Relaxed structures from a DFT study of self-trapped holes (a peroxide at charge +2) in amorphous In-Zn oxide (In:Zn = 1:5)

They can include metastable forms and reference structures, such as a clean host or a free molecule. Learned potentials proposed many of the starting structures, and made any amorphous part.

A periodic cell (In12O78Zn60, charge +2), relaxed in r2SCAN:
150
Lattice="12.2385 0 0 0 12.2385 0 0 0 12.2385" pbc="T T T"
Zn 6.208 6.416 0.027
Zn 8.74 8.372 0.005
Zn 7.502 3.403 0.145
O 9.258 10.28 0.1
O 2.149 1.637 0.229
O 11.437 2.976 0.201
O 11.801 8.701 0.217
Zn 10.436 4.887 0.328
Zn 0.913 6.47 0.489
Zn 1.191 0.012 0.693
Zn 6.258 0.14 0.745
Zn 4.136 2.027 0.733
Zn 0.992 3.087 0.773
O 1.978 4.816 0.769
O 6.489 2.034 0.881
In 10.142 1.555 1
O 11.448 12.076 1.12
O 9.033 3.784 1.191
O 4.449 0.181 1.53
O 11.504 5.953 1.59
Zn 0.971 9.255 1.615
Zn 3.707 10.581 1.573
Zn 10.823 7.837 1.806
O 6.8 10.704 1.752
In 4.027 7.171 1.943
O 1.905 7.522 1.887
O 6.051 6.224 2.021
O 8.927 8.208 1.99
Zn 8.715 10.218 1.964
O 1.866 10.936 2.14
O 4.303 3.064 2.452
Zn 7.301 2.026 2.622
Zn 2.712 4.165 2.553
O 9.049 1.218 2.739
Zn 5.572 4.467 2.724
O 1.008 3.254 2.773
O 4.37 9.031 2.804
Zn 8.877 4.464 2.946
Zn 7.576 7.177 2.907
O 11.716 9.292 2.92
Zn 11.229 11.239 2.907
Zn 11.871 4.598 2.997
Zn 4.397 1.098 3.271
O 3.539 5.722 3.537
O 7.085 3.747 3.748
Zn 1.653 6.68 3.674
In 6.023 10.294 3.65
O 9.373 10.719 3.737
O 6.321 0.862 3.893
O 11.667 0.593 4.045
Zn 0.95 1.801 4.021
O 10.382 3.859 4.033
O 8.713 6.055 4.09
Zn 2.159 11.431 4.126
Zn 10.256 1.994 4.171
O 7.081 8.553 4.214
O 2.775 1.014 4.291
Zn 8.22 12.217 4.449
O 0.232 5.708 4.56
Zn 0.163 8.963 4.687
Zn 3.552 9.093 4.688
O 4.261 10.922 4.653
Zn 10.544 6.045 5.038
O 1.918 8.114 4.973
Zn 6.24 2.31 5.132
In 9.088 9.134 5.133
Zn 4.358 5.123 5.348
O 0.714 10.745 5.299
O 10.876 7.987 5.548
O 7.043 11.032 5.548
In 7.792 4.844 5.633
O 9.47 0.944 5.657
O 4.653 3.225 5.697
O 1.118 2.615 5.784
Zn 3.018 2.283 5.85
Zn 0.923 4.536 5.942
Zn 6.271 7.841 5.871
In 11.206 11.949 5.989
O 6.045 5.905 6.142
O 4.328 8.193 6.317
Zn 5.2 11.616 6.262
O 2.766 5.207 6.493
O 7.435 2.97 6.571
Zn 2.537 7.128 6.578
O 9.517 5.489 6.693
O 7.938 8.411 6.791
O 9.897 10.46 6.784
Zn 1.307 10.789 7.201
Zn 8.692 1.563 7.279
Zn 11.815 7.984 7.278
O 3.179 10.992 7.28
O 5.195 0.981 7.374
In 7.834 10.539 7.538
O 0.195 0.23 7.614
Zn 0.621 2.192 7.743
Zn 5.757 2.857 7.668
O 0.025 4.158 7.665
Zn 9.06 7.114 7.818
Zn 10.303 4.176 7.852
Zn 3.345 0.491 8.03
O 1.172 7.043 7.953
O 2.671 2.286 8.104
Zn 3.184 4.242 8.135
In 4.235 9.326 8.105
Zn 5.873 6.152 8.222
O 5.809 10.665 8.152
O 0.257 9.611 8.265
O 8.025 0.194 8.647
O 9.824 2.493 8.599
O 5.059 4.455 8.581
Zn 10.493 9.822 8.705
O 10.572 7.811 8.836
O 7.657 6.474 8.991
In 0.578 5.428 9.232
O 5.249 7.789 9.203
In 5.867 0.222 9.388
O 8.401 9.695 9.419
Zn 1.212 8.42 9.498
O 6.49 2.269 9.62
O 10.617 5.212 9.605
Zn 0.121 12.118 9.643
Zn 7.11 8.299 9.697
O 0.439 1.844 9.816
Zn 8.345 2.103 9.783
O 2.934 9.188 9.753
O 2.262 4.414 9.889
O 3.739 0.307 10.001
O 10.753 11.152 10.113
In 2.485 2.149 10.379
Zn 5.568 3.801 10.354
Zn 10.976 2.442 10.476
Zn 8.506 5.689 10.487
O 10.057 4.295 10.645
In 8.733 11.47 10.64
O 0.703 6.887 10.764
Zn 11.066 7.541 10.778
Zn 2.965 10.899 10.826
Zn 4.124 8.127 10.892
O 1.104 11.276 11.203
O 6.647 11.593 11.212
O 9.306 1.317 11.298
O 6.898 4.862 11.35
O 4.107 3.194 11.411
Zn 3.207 4.975 11.532
O 9.585 6.727 11.715
O 6.849 8.177 11.707
Zn 11.331 10.541 11.94
O 4.203 6.607 12.09
O 4.175 9.812 12.07
Zn 6.122 9.906 12.2

A periodic cell (In12O78Zn60, charge +2), relaxed in HSE06:
150
Lattice="12.2385 0 0 0 12.2385 0 0 0 12.2385" pbc="T T T"
Zn 6.192 6.414 0.028
Zn 8.723 8.367 0.007
O 9.239 10.278 0.1
O 2.131 1.643 0.214
O 11.418 2.964 0.198
Zn 7.499 3.416 0.167
O 11.8 8.703 0.215
Zn 10.425 4.893 0.331
Zn 0.908 6.473 0.494
Zn 1.19 0.002 0.676
Zn 6.249 0.145 0.738
Zn 4.11 2.026 0.727
Zn 0.974 3.087 0.775
O 1.968 4.812 0.764
O 6.503 2.033 0.89
In 10.147 1.534 0.977
O 11.447 12.07 1.118
O 9.024 3.812 1.195
O 4.444 0.184 1.522
O 11.503 5.951 1.59
Zn 0.967 9.249 1.618
Zn 3.716 10.575 1.577
Zn 10.82 7.843 1.795
O 6.782 10.704 1.767
In 4.021 7.162 1.945
O 1.912 7.518 1.89
O 6.042 6.225 2.02
O 8.92 8.198 1.981
Zn 8.694 10.2 1.969
O 1.872 10.93 2.131
O 4.302 3.064 2.438
Zn 2.712 4.163 2.541
Zn 7.316 2.015 2.626
O 9.073 1.227 2.711
Zn 5.575 4.462 2.719
O 1.007 3.256 2.771
O 4.377 9.01 2.805
Zn 7.577 7.173 2.919
O 11.714 9.296 2.918
Zn 11.227 11.246 2.911
Zn 8.886 4.447 2.965
Zn 11.871 4.599 3.01
Zn 4.408 1.099 3.261
O 3.541 5.718 3.532
O 7.085 3.749 3.748
Zn 1.661 6.683 3.683
In 6.02 10.271 3.655
O 9.363 10.713 3.738
O 6.335 0.871 3.906
Zn 0.96 1.813 4.031
O 10.388 3.849 4.04
O 11.678 0.592 4.058
O 8.707 6.046 4.099
Zn 2.152 11.437 4.112
Zn 10.256 1.981 4.161
O 7.09 8.556 4.221
O 2.785 1.01 4.289
Zn 8.214 12.207 4.464
O 0.227 5.714 4.565
O 4.269 10.907 4.641
Zn 0.156 8.97 4.683
Zn 3.563 9.076 4.692
Zn 10.538 6.062 5.045
O 1.914 8.119 4.976
Zn 6.245 2.34 5.121
In 9.085 9.156 5.151
O 0.708 10.75 5.294
Zn 4.359 5.127 5.368
In 7.795 4.854 5.638
O 10.864 8.006 5.553
O 7.038 11.015 5.552
O 9.474 0.936 5.652
O 4.653 3.229 5.697
Zn 3.028 2.273 5.847
O 1.135 2.626 5.788
Zn 6.279 7.845 5.879
Zn 0.93 4.544 5.951
In 11.208 11.954 5.989
O 6.058 5.91 6.145
O 4.331 8.198 6.331
Zn 5.199 11.61 6.258
O 2.771 5.218 6.506
O 7.442 2.986 6.563
Zn 2.53 7.135 6.581
O 9.51 5.493 6.697
O 7.941 8.43 6.795
O 9.888 10.48 6.78
Zn 1.306 10.796 7.189
Zn 8.702 1.577 7.266
Zn 11.809 7.994 7.29
O 3.181 10.986 7.287
O 5.199 0.974 7.371
In 7.83 10.547 7.543
O 0.187 0.232 7.604
Zn 0.635 2.193 7.744
Zn 5.771 2.848 7.668
O 0.036 4.166 7.673
Zn 9.055 7.121 7.821
Zn 10.319 4.19 7.857
Zn 3.367 0.48 8.049
O 1.164 7.046 7.954
O 2.677 2.275 8.113
Zn 3.193 4.229 8.14
In 4.244 9.333 8.108
Zn 5.878 6.145 8.235
O 5.81 10.667 8.159
O 0.259 9.618 8.262
O 8.026 0.195 8.642
O 9.814 2.509 8.594
O 5.067 4.447 8.582
Zn 10.493 9.838 8.698
O 10.562 7.834 8.833
O 7.662 6.477 8.999
In 0.595 5.436 9.227
O 5.249 7.794 9.195
In 5.873 0.218 9.386
O 8.387 9.708 9.412
Zn 1.219 8.426 9.491
O 6.494 2.251 9.614
O 10.649 5.209 9.616
Zn 0.112 12.116 9.644
Zn 7.108 8.298 9.694
O 2.945 9.184 9.743
O 0.441 1.841 9.816
Zn 8.351 2.062 9.774
O 2.257 4.414 9.884
O 3.753 0.311 10.01
O 10.742 11.152 10.119
Zn 5.571 3.774 10.35
In 2.479 2.145 10.374
Zn 10.974 2.454 10.47
Zn 8.493 5.677 10.498
O 10.083 4.326 10.625
In 8.728 11.456 10.642
O 0.699 6.888 10.757
Zn 11.06 7.517 10.764
Zn 2.97 10.894 10.818
Zn 4.135 8.132 10.893
O 1.111 11.274 11.191
O 6.65 11.597 11.208
O 9.307 1.299 11.295
O 4.096 3.186 11.397
O 6.885 4.855 11.352
Zn 3.197 4.965 11.534
O 9.576 6.731 11.706
O 6.836 8.176 11.701
Zn 11.314 10.537 11.942
O 4.191 6.608 12.098
O 4.179 9.815 12.068
Zn 6.123 9.91 12.203

A periodic cell (In12O78Zn60, charge +1, net moment 1 μB), relaxed in HSE06:
150
Lattice="12.2385 0 0 0 12.2385 0 0 0 12.2385" pbc="T T T"
Zn 6.145 6.433 0.046
Zn 8.79 8.15 0.001
O 11.309 3.105 0.133
O 9.342 10.043 0.081
O 2.069 1.692 0.222
Zn 10.31 4.932 0.41
Zn 0.831 6.665 0.45
O 12.007 8.7 0.401
Zn 1.167 0.036 0.696
Zn 6.316 0.179 0.652
Zn 4.11 2.024 0.709
Zn 0.904 3.168 0.708
O 1.885 4.897 0.719
In 10.13 1.517 0.891
O 6.484 2.077 0.855
O 11.443 12.089 1.11
O 8.95 3.818 1.268
O 4.488 0.196 1.469
O 11.469 5.998 1.608
Zn 3.727 10.615 1.576
O 6.816 10.71 1.725
Zn 1.035 9.317 1.766
O 1.928 7.546 1.942
Zn 10.889 7.916 1.877
Zn 8.7 10.107 1.914
O 6.017 6.248 2.048
In 4.013 7.191 1.968
O 8.952 8.101 1.98
O 1.909 11.005 2.186
O 4.268 3.095 2.406
Zn 2.679 4.207 2.461
Zn 7.364 2.055 2.554
O 9.121 1.274 2.722
O 0.971 3.276 2.713
Zn 5.591 4.443 2.655
O 4.402 9.053 2.802
Zn 7.562 7.158 2.938
Zn 11.191 11.298 2.903
Zn 8.862 4.469 3.017
Zn 11.868 4.648 2.987
O 11.713 9.373 3.021
Zn 4.442 1.119 3.205
O 3.518 5.719 3.527
In 6.057 10.334 3.631
Zn 1.66 6.701 3.695
O 9.328 10.72 3.677
O 6.363 0.889 3.843
O 7.065 3.755 3.757
Zn 0.985 1.824 3.966
O 11.687 0.617 4.068
O 10.401 3.908 4.07
O 2.818 1.029 4.229
Zn 10.285 2.03 4.167
O 8.672 6.057 4.159
O 7.095 8.591 4.187
Zn 2.165 11.464 4.167
Zn 8.262 0.021 4.421
O 0.242 5.725 4.562
Zn 3.586 9.11 4.681
O 4.303 10.932 4.651
Zn 0.173 9.012 4.758
O 1.936 8.156 4.972
Zn 6.254 2.335 5.086
Zn 10.536 6.015 5.065
In 9.103 9.173 5.114
Zn 4.368 5.112 5.313
O 0.729 10.796 5.356
O 10.854 7.983 5.526
O 7.08 11.066 5.526
O 9.497 0.984 5.68
O 1.183 2.597 5.736
O 4.673 3.226 5.68
In 7.772 4.844 5.672
Zn 3.065 2.253 5.796
Zn 6.273 7.86 5.836
Zn 0.976 4.517 5.883
In 11.218 11.987 6.003
O 6.043 5.928 6.137
Zn 5.242 11.616 6.247
O 4.348 8.222 6.321
O 2.801 5.218 6.485
Zn 2.578 7.141 6.548
O 7.446 2.963 6.551
O 9.497 5.465 6.731
O 7.92 8.461 6.744
O 9.902 10.479 6.746
Zn 11.819 7.953 7.249
Zn 8.687 1.6 7.306
Zn 1.27 10.828 7.275
O 3.15 10.981 7.299
O 5.186 0.961 7.352
In 7.854 10.565 7.519
O 0.08 4.154 7.572
O 0.146 0.272 7.657
Zn 0.649 2.214 7.714
Zn 5.828 2.794 7.698
Zn 8.967 7.129 7.734
O 1.213 7.089 7.904
Zn 3.368 0.476 8.045
Zn 10.408 4.335 7.99
O 2.67 2.263 8.108
Zn 3.275 4.178 8.076
In 4.229 9.342 8.108
O 5.818 10.659 8.117
Zn 5.835 6.149 8.228
O 0.205 9.589 8.239
O 8.057 0.19 8.623
O 5.125 4.409 8.563
O 9.817 2.575 8.661
O 10.505 7.758 8.706
Zn 10.488 9.789 8.707
O 7.633 6.468 8.975
In 0.764 5.439 9.127
O 5.219 7.797 9.207
In 5.87 0.175 9.384
O 8.386 9.656 9.37
Zn 1.155 8.463 9.517
O 6.478 2.172 9.609
Zn 12.223 0.027 9.728
Zn 7.093 8.263 9.723
O 2.909 9.207 9.73
O 0.406 1.952 9.842
O 2.382 4.441 9.834
O 11.082 4.972 9.79
Zn 8.39 1.895 9.919
O 3.735 0.304 10.009
O 10.742 11.1 10.135
In 2.464 2.151 10.367
Zn 11.108 3.072 10.379
Zn 5.55 3.699 10.354
Zn 8.332 5.413 10.377
Zn 10.928 6.91 10.405
O 8.976 3.613 10.711
O 0.663 6.96 10.691
In 8.713 11.274 10.727
Zn 2.933 10.905 10.82
Zn 4.061 8.135 10.89
O 1.08 11.325 11.197
O 6.592 11.475 11.173
O 4.049 3.175 11.4
O 6.693 4.862 11.409
O 8.954 0.953 11.548
Zn 3.191 4.983 11.55
O 9.493 6.465 11.605
O 6.871 8.158 11.723
Zn 11.415 10.409 11.909
O 4.145 6.647 12.12
O 4.132 9.801 12.079
Zn 7.599 3.339 12.228
Zn 6.08 9.856 12.236
